Relaxed surfaces of CaLaCrMoO6 (Pc)

Miller indices refer to the conventional cell with roughly a = 5.5 Å, b = 5.7 Å, c = 9.6 Å, beta = 125.1°. A slab's termination, or an adsorbate's site, needn't be the most stable one. Unless it was free, the lattice is the bulk crystal's, which may come from another functional.

A (010) slab (4 Ca, 4 Cr, 4 La, 4 Mo and 24 O atoms, net moment 4 μB), relaxed in r2SCAN+U:
40
Lattice="5.5176 0 0 0.0998 7.7512 0 0 0 26.4877" pbc="T T F"
O 4.408 2.001 6.78
O 4.508 5.697 6.929
O 2.356 3.901 7.585
Ca 5.396 7.709 7.72
Mo 2.833 1.991 7.768
La 5.448 3.916 7.944
Cr 2.902 5.782 7.9
O 3.088 7.732 7.972
O 1.057 1.647 8.934
O 1.128 6.097 8.944
O 3.768 2.307 9.504
O 3.762 5.455 9.529
La 2.58 0.018 10.395
O 0.409 3.879 10.518
O 5.042 0.029 10.617
Cr 5.446 1.97 10.56
Mo 5.504 5.801 10.596
Ca 2.746 3.888 10.916
O 1.516 1.696 11.772
O 1.62 6.134 11.817
O 4.329 2.259 12.166
O 4.325 5.571 12.212
Ca 5.455 0.013 13.068
Mo 2.695 1.926 13.388
O 2.332 3.904 13.368
Cr 2.737 5.845 13.424
O 3.118 0.004 13.465
La 5.388 3.893 13.59
O 0.952 1.58 14.455
O 1.059 6.183 14.48
O 3.837 2.223 15.04
O 3.864 5.523 15.051
La 2.638 0.04 16.039
O 0.279 3.857 16.013
Cr 0.094 1.907 16.084
Mo 0.124 5.867 16.217
Ca 2.587 3.833 16.264
O 5.065 0.026 16.398
O 1.698 1.821 17.055
O 1.699 5.878 17.206

A (010) slab with H added as an adsorbate (4 Ca, 4 Cr, 1 H, 4 La, 4 Mo and 24 O atoms, net moment 3 μB), relaxed in r2SCAN+U with the first 12 atoms held:
41
Lattice="5.5176 0 0 0.0998 7.7512 0 0 0 26.4877" pbc="T T F"
O 4.408 2.001 6.78
O 4.508 5.697 6.929
O 2.356 3.901 7.585
Ca 5.396 7.709 7.72
Mo 2.833 1.991 7.768
La 5.448 3.916 7.944
Cr 2.902 5.782 7.9
O 3.088 7.732 7.972
O 1.057 1.647 8.934
O 1.128 6.097 8.944
O 3.768 2.307 9.504
O 3.762 5.455 9.529
La 2.577 0.032 10.405
O 0.421 3.877 10.543
O 5.03 0.025 10.602
Cr 5.453 1.965 10.56
Mo 5.508 5.802 10.588
Ca 2.754 3.88 10.931
O 1.491 1.669 11.775
O 1.619 6.133 11.832
O 4.334 2.256 12.164
O 4.335 5.559 12.216
Ca 5.481 0.014 13.028
Mo 2.72 1.919 13.419
O 2.348 3.927 13.402
Cr 2.756 5.849 13.436
La 5.436 3.874 13.506
O 3.271 7.716 13.514
O 0.996 1.477 14.531
O 1.064 6.228 14.518
O 3.905 2.183 15.13
O 3.887 5.553 15.086
O 0.404 3.821 15.935
La 2.635 0.02 16.01
Cr 0.143 1.953 16.108
Mo 0.152 5.733 16.214
Ca 2.668 3.821 16.257
O 5.128 0.079 16.786
O 1.712 1.804 17.141
O 1.741 5.903 17.243
H 0.007 0.124 17.669

A (010) slab with H added as an adsorbate (4 Ca, 4 Cr, 1 H, 4 La, 4 Mo and 24 O atoms, net moment 3 μB), relaxed in r2SCAN+U with the first 12 atoms held:
41
Lattice="5.5176 0 0 0.0998 7.7512 0 0 0 26.4877" pbc="T T F"
O 4.408 2.001 6.78
O 4.508 5.697 6.929
O 2.356 3.901 7.585
Ca 5.396 7.709 7.72
Mo 2.833 1.991 7.768
La 5.448 3.916 7.944
Cr 2.902 5.782 7.9
O 3.088 7.732 7.972
O 1.057 1.647 8.934
O 1.128 6.097 8.944
O 3.768 2.307 9.504
O 3.762 5.455 9.529
La 2.579 0.02 10.397
O 0.421 3.873 10.529
O 5.032 0.027 10.604
Cr 5.447 1.968 10.565
Mo 5.505 5.797 10.59
Ca 2.754 3.886 10.929
O 1.507 1.67 11.805
O 1.613 6.132 11.817
O 4.324 2.26 12.169
O 4.317 5.566 12.198
Ca 5.473 0.014 13.036
Mo 2.708 1.914 13.42
O 2.326 3.892 13.369
Cr 2.731 5.846 13.43
O 3.245 7.749 13.475
La 5.389 3.91 13.57
O 0.994 1.472 14.53
O 1.058 6.226 14.491
O 3.847 5.514 15.023
O 3.881 2.219 15.064
O 0.408 3.833 15.94
Cr 0.153 1.979 16.108
La 2.717 7.726 16.07
Mo 0.13 5.801 16.216
Ca 2.644 3.874 16.316
O 5.103 0.139 16.828
O 1.708 1.811 17.138
O 1.819 5.927 17.24
H 0.013 0.19 17.696

A (010) slab with H added as an adsorbate (4 Ca, 4 Cr, 1 H, 4 La, 4 Mo and 24 O atoms, net moment 5 μB), relaxed in r2SCAN+U with the first 12 atoms held:
41
Lattice="5.5176 0 0 0.0998 7.7512 0 0 0 26.4877" pbc="T T F"
O 4.408 2.001 6.78
O 4.508 5.697 6.929
O 2.356 3.901 7.585
Ca 5.396 7.709 7.72
Mo 2.833 1.991 7.768
La 5.448 3.916 7.944
Cr 2.902 5.782 7.9
O 3.088 7.732 7.972
O 1.057 1.647 8.934
O 1.128 6.097 8.944
O 3.768 2.307 9.504
O 3.762 5.455 9.529
La 2.581 0.021 10.403
Cr 5.453 1.959 10.548
O 0.408 3.876 10.541
O 5.034 0.025 10.591
Mo 5.504 5.807 10.596
Ca 2.739 3.891 10.925
O 1.509 1.68 11.755
O 1.618 6.166 11.844
O 4.291 2.201 12.163
O 4.34 5.565 12.223
Ca 5.483 0.012 13.042
O 2.331 3.946 13.312
Mo 2.718 1.913 13.413
La 5.484 3.868 13.488
Cr 2.758 5.85 13.451
O 3.313 7.695 13.57
O 1.09 1.524 14.424
O 1.032 6.22 14.531
O 3.839 2.219 15.044
O 3.866 5.531 15.149
O 0.452 3.857 15.863
La 2.536 0.054 16.022
Cr 5.513 1.992 16.227
Mo 0.121 5.697 16.231
Ca 2.663 3.762 16.366
O 5.017 0.025 16.778
O 1.71 1.799 17.135
O 1.618 5.887 17.3
H 5.28 0.086 17.707

A (010) slab with H added as an adsorbate (4 Ca, 4 Cr, 1 H, 4 La, 4 Mo and 24 O atoms, net moment 5 μB), relaxed in r2SCAN+U with the first 12 atoms held:
41
Lattice="5.5176 0 0 0.0998 7.7512 0 0 0 26.4877" pbc="T T F"
O 4.408 2.001 6.78
O 4.508 5.697 6.929
O 2.356 3.901 7.585
Ca 5.396 7.709 7.72
Mo 2.833 1.991 7.768
La 5.448 3.916 7.944
Cr 2.902 5.782 7.9
O 3.088 7.732 7.972
O 1.057 1.647 8.934
O 1.128 6.097 8.944
O 3.768 2.307 9.504
O 3.762 5.455 9.529
La 2.578 0.024 10.409
O 0.4 3.877 10.546
O 5.027 0.027 10.589
Cr 5.45 1.953 10.551
Mo 5.5 5.82 10.593
Ca 2.721 3.884 10.903
O 1.494 1.661 11.772
O 1.6 6.195 11.863
O 4.277 2.196 12.153
O 4.322 5.568 12.196
Ca 5.495 0.003 13.125
O 2.28 3.933 13.255
Mo 2.729 1.915 13.417
Cr 2.756 5.823 13.443
La 5.446 3.889 13.451
O 3.315 7.678 13.645
O 1.07 1.623 14.454
O 1.116 6.216 14.558
O 3.889 2.254 14.983
O 3.993 5.275 15.032
La 2.528 0.009 16.077
Cr 0.06 2.062 16.108
Mo 5.547 5.791 16.237
Ca 2.802 3.776 16.44
O 5.161 7.621 16.405
O 1.729 1.881 17.052
O 4.995 3.859 17.21
O 1.677 5.636 17.158
H 5.52 3.791 18.015

A (010) slab with H added as an adsorbate (4 Ca, 4 Cr, 1 H, 4 La, 4 Mo and 24 O atoms, net moment 5 μB), relaxed in r2SCAN+U with the first 12 atoms held:
41
Lattice="5.5176 0 0 0.0998 7.7512 0 0 0 26.4877" pbc="T T F"
O 4.408 2.001 6.78
O 4.508 5.697 6.929
O 2.356 3.901 7.585
Ca 5.396 7.709 7.72
Mo 2.833 1.991 7.768
La 5.448 3.916 7.944
Cr 2.902 5.782 7.9
O 3.088 7.732 7.972
O 1.057 1.647 8.934
O 1.128 6.097 8.944
O 3.768 2.307 9.504
O 3.762 5.455 9.529
La 2.582 0.019 10.389
O 0.42 3.879 10.508
O 5.038 0.026 10.616
Cr 5.449 1.971 10.558
Mo 5.502 5.799 10.603
Ca 2.749 3.885 10.921
O 1.52 1.706 11.773
O 1.618 6.14 11.821
O 4.343 2.247 12.169
O 4.325 5.535 12.218
Ca 5.497 0.055 13.079
O 3.16 0.001 13.435
Mo 2.691 1.928 13.389
O 2.304 3.921 13.402
Cr 2.738 5.852 13.405
La 5.397 3.869 13.615
O 1.055 1.561 14.526
O 1.065 6.204 14.508
O 3.767 2.235 15.079
O 3.82 5.584 15.073
La 2.583 0.029 15.937
O 0.249 3.921 16.008
Ca 2.552 3.926 16.17
Mo 0.076 5.913 16.239
Cr 5.373 1.981 16.265
O 4.928 0.02 16.495
O 1.693 5.955 17.204
O 1.636 1.915 17.323
H 1.505 1.823 18.271

A (010) slab with H added as an adsorbate (4 Ca, 4 Cr, 1 H, 4 La, 4 Mo and 24 O atoms, net moment 5 μB), relaxed in r2SCAN+U with the first 12 atoms held:
41
Lattice="5.5176 0 0 0.0998 7.7512 0 0 0 26.4877" pbc="T T F"
O 4.408 2.001 6.78
O 4.508 5.697 6.929
O 2.356 3.901 7.585
Ca 5.396 7.709 7.72
Mo 2.833 1.991 7.768
La 5.448 3.916 7.944
Cr 2.902 5.782 7.9
O 3.088 7.732 7.972
O 1.057 1.647 8.934
O 1.128 6.097 8.944
O 3.768 2.307 9.504
O 3.762 5.455 9.529
La 2.585 0.021 10.395
Cr 5.455 1.971 10.544
O 0.423 3.875 10.493
O 5.036 0.024 10.618
Mo 5.509 5.797 10.601
Ca 2.732 3.894 10.933
O 1.514 1.693 11.751
O 1.62 6.176 11.84
O 4.302 2.232 12.169
O 4.353 5.51 12.224
Ca 5.509 0.057 13.034
Mo 2.706 1.926 13.398
O 2.269 3.961 13.388
Cr 2.793 5.861 13.408
O 3.324 7.716 13.495
La 5.399 3.82 13.625
O 1.082 1.626 14.433
O 1.144 6.24 14.57
O 3.848 2.213 15.046
O 3.901 5.497 15.032
La 2.663 0.16 16.045
Mo 0.08 5.906 16.083
O 0.219 3.964 16.205
Ca 2.58 3.784 16.259
Cr 5.496 1.956 16.371
O 5.108 7.694 16.656
O 1.767 1.849 17.144
O 1.929 5.894 17.308
H 1.707 6.041 18.232

A (010) slab with H added as an adsorbate (4 Ca, 4 Cr, 1 H, 4 La, 4 Mo and 24 O atoms, net moment 3 μB), relaxed in r2SCAN+U with the first 12 atoms held:
41
Lattice="5.5176 0 0 0.0998 7.7512 0 0 0 26.4877" pbc="T T F"
O 4.408 2.001 6.78
O 4.508 5.697 6.929
O 2.356 3.901 7.585
Ca 5.396 7.709 7.72
Mo 2.833 1.991 7.768
La 5.448 3.916 7.944
Cr 2.902 5.782 7.9
O 3.088 7.732 7.972
O 1.057 1.647 8.934
O 1.128 6.097 8.944
O 3.768 2.307 9.504
O 3.762 5.455 9.529
La 2.58 0.023 10.396
O 0.43 3.872 10.504
O 5.025 0.022 10.623
Cr 5.461 1.964 10.553
Mo 5.513 5.794 10.598
Ca 2.74 3.889 10.913
O 1.481 1.643 11.751
O 1.634 6.127 11.842
O 4.319 2.261 12.182
O 4.367 5.535 12.223
Ca 0.04 -0.001 13.068
Mo 2.762 1.911 13.372
O 2.372 3.895 13.375
Cr 2.804 5.846 13.428
O 3.314 7.744 13.468
La 5.443 3.879 13.627
O 1.103 1.591 14.464
O 1.239 6.233 14.565
O 3.981 2.214 15.06
O 3.951 5.513 15.052
La 2.805 0.097 16.031
O 0.421 3.828 16.01
Cr 0.211 1.893 16.12
Ca 2.684 3.778 16.189
Mo 0.147 5.857 16.173
O 5.135 0.095 16.527
O 1.837 1.815 17.098
O 2.034 5.84 17.358
H 1.858 5.963 18.294

A (010) slab with H added as an adsorbate (4 Ca, 4 Cr, 1 H, 4 La, 4 Mo and 24 O atoms, net moment 3 μB), relaxed in r2SCAN+U with the first 12 atoms held:
41
Lattice="5.5176 0 0 0.0998 7.7512 0 0 0 26.4877" pbc="T T F"
O 4.408 2.001 6.78
O 4.508 5.697 6.929
O 2.356 3.901 7.585
Ca 5.396 7.709 7.72
Mo 2.833 1.991 7.768
La 5.448 3.916 7.944
Cr 2.902 5.782 7.9
O 3.088 7.732 7.972
O 1.057 1.647 8.934
O 1.128 6.097 8.944
O 3.768 2.307 9.504
O 3.762 5.455 9.529
La 2.582 0.038 10.404
O 0.425 3.883 10.519
O 5.033 0.026 10.623
Cr 5.459 1.972 10.561
Mo 5.508 5.805 10.582
Ca 2.754 3.871 10.93
O 1.488 1.671 11.755
O 1.62 6.141 11.831
O 4.358 2.281 12.182
O 4.336 5.527 12.208
Ca 5.517 0.044 13.041
Mo 2.731 1.925 13.406
Cr 2.773 5.85 13.396
La 5.454 3.9 13.536
O 2.329 3.957 13.454
O 3.317 7.693 13.493
O 1.108 6.217 14.523
O 1.055 1.528 14.608
O 3.916 5.573 15.084
O 3.887 2.17 15.195
La 2.817 7.706 15.899
O 0.295 3.848 16.026
Cr 0.029 1.905 16.099
Ca 2.62 3.908 16.057
Mo 0.165 5.864 16.245
O 5.089 0.019 16.521
O 1.771 5.868 17.204
O 1.73 1.87 17.261
H 1.532 1.743 18.192

A (010) slab with H added as an adsorbate (4 Ca, 4 Cr, 1 H, 4 La, 4 Mo and 24 O atoms, net moment 5 μB), relaxed in r2SCAN+U with the first 12 atoms held:
41
Lattice="5.5176 0 0 0.0998 7.7512 0 0 0 26.4877" pbc="T T F"
O 4.408 2.001 6.78
O 4.508 5.697 6.929
O 2.356 3.901 7.585
Ca 5.396 7.709 7.72
Mo 2.833 1.991 7.768
La 5.448 3.916 7.944
Cr 2.902 5.782 7.9
O 3.088 7.732 7.972
O 1.057 1.647 8.934
O 1.128 6.097 8.944
O 3.768 2.307 9.504
O 3.762 5.455 9.529
La 2.583 0.03 10.398
O 0.417 3.877 10.504
O 5.036 0.024 10.632
Cr 5.459 1.969 10.557
Mo 5.51 5.8 10.593
Ca 2.739 3.881 10.909
O 1.496 1.667 11.736
O 1.639 6.132 11.822
O 4.337 2.257 12.196
O 4.356 5.524 12.224
Ca 0.025 0.045 13.06
Mo 2.728 1.93 13.395
O 2.373 3.91 13.385
Cr 2.788 5.851 13.403
O 3.31 7.744 13.456
La 5.439 3.887 13.621
O 1.165 1.563 14.493
O 1.142 6.216 14.506
O 3.884 2.238 15.121
O 3.923 5.575 15.071
La 2.736 0.017 15.944
O 0.373 3.911 16.009
Ca 2.676 3.906 16.19
Mo 0.202 5.899 16.246
Cr 5.486 1.971 16.273
O 5.065 0.008 16.513
O 1.808 5.944 17.207
O 1.757 1.891 17.323
H 1.621 1.793 18.269

A (010) slab (4 Ca, 4 Cr, 4 La, 4 Mo and 24 O atoms, net moment 4 μB), relaxed in r2SCAN+U with the first 12 atoms held:
40
Lattice="5.5176 0 0 0.0998 7.7512 0 0 0 26.4877" pbc="T T F"
O 4.408 2.001 6.78
O 4.508 5.697 6.929
O 2.356 3.901 7.585
Ca 5.396 7.709 7.72
Mo 2.833 1.991 7.768
La 5.448 3.916 7.944
Cr 2.902 5.782 7.9
O 3.088 7.732 7.972
O 1.057 1.647 8.934
O 1.128 6.097 8.944
O 3.768 2.307 9.504
O 3.762 5.455 9.529
La 2.58 0.023 10.4
O 0.412 3.874 10.509
O 5.035 0.025 10.626
Cr 5.461 1.963 10.554
Mo 5.51 5.798 10.59
Ca 2.731 3.886 10.911
O 1.498 1.658 11.741
O 1.638 6.125 11.821
O 4.325 2.246 12.195
O 4.352 5.549 12.215
Ca 0.01 0.007 13.059
Mo 2.758 1.916 13.385
O 2.377 3.895 13.36
Cr 2.792 5.839 13.425
O 3.284 7.742 13.494
La 5.438 3.909 13.606
O 1.079 1.608 14.43
O 1.14 6.19 14.482
O 3.977 2.223 15.077
O 3.965 5.516 15.051
O 0.401 3.856 16.023
La 2.796 0.043 16.052
Cr 0.213 1.903 16.083
Mo 0.253 5.857 16.229
Ca 2.719 3.818 16.257
O 5.213 0.021 16.394
O 1.824 1.811 17.051
O 1.818 5.872 17.212
